Relaxed structures from a DFT study of gaseous BO2; name: boron dioxide

They can include metastable forms and fragments. An ion may have rearranged or come apart. Learned potentials proposed many of the starting structures.

The neutral form of BO2 (1 B and 2 O atoms, doublet), relaxed in ωB97X-D3(BJ):
3
pbc="F F F"
B 0 0 0
O -0.554 0.649 0.929
O 0.554 -0.649 -0.929

The cation of BO2 (1 B and 2 O atoms, charge +1, triplet), relaxed in ωB97X-D3(BJ):
3
pbc="F F F"
B 0 0 0
O -0.576 0.66 0.957
O 0.576 -0.659 -0.957

The anion of BO2 (1 B and 2 O atoms, charge -1, singlet), relaxed in ωB97X-D3(BJ):
3
pbc="F F F"
B 0 0 0
O -0.564 0.632 0.938
O 0.564 -0.632 -0.939
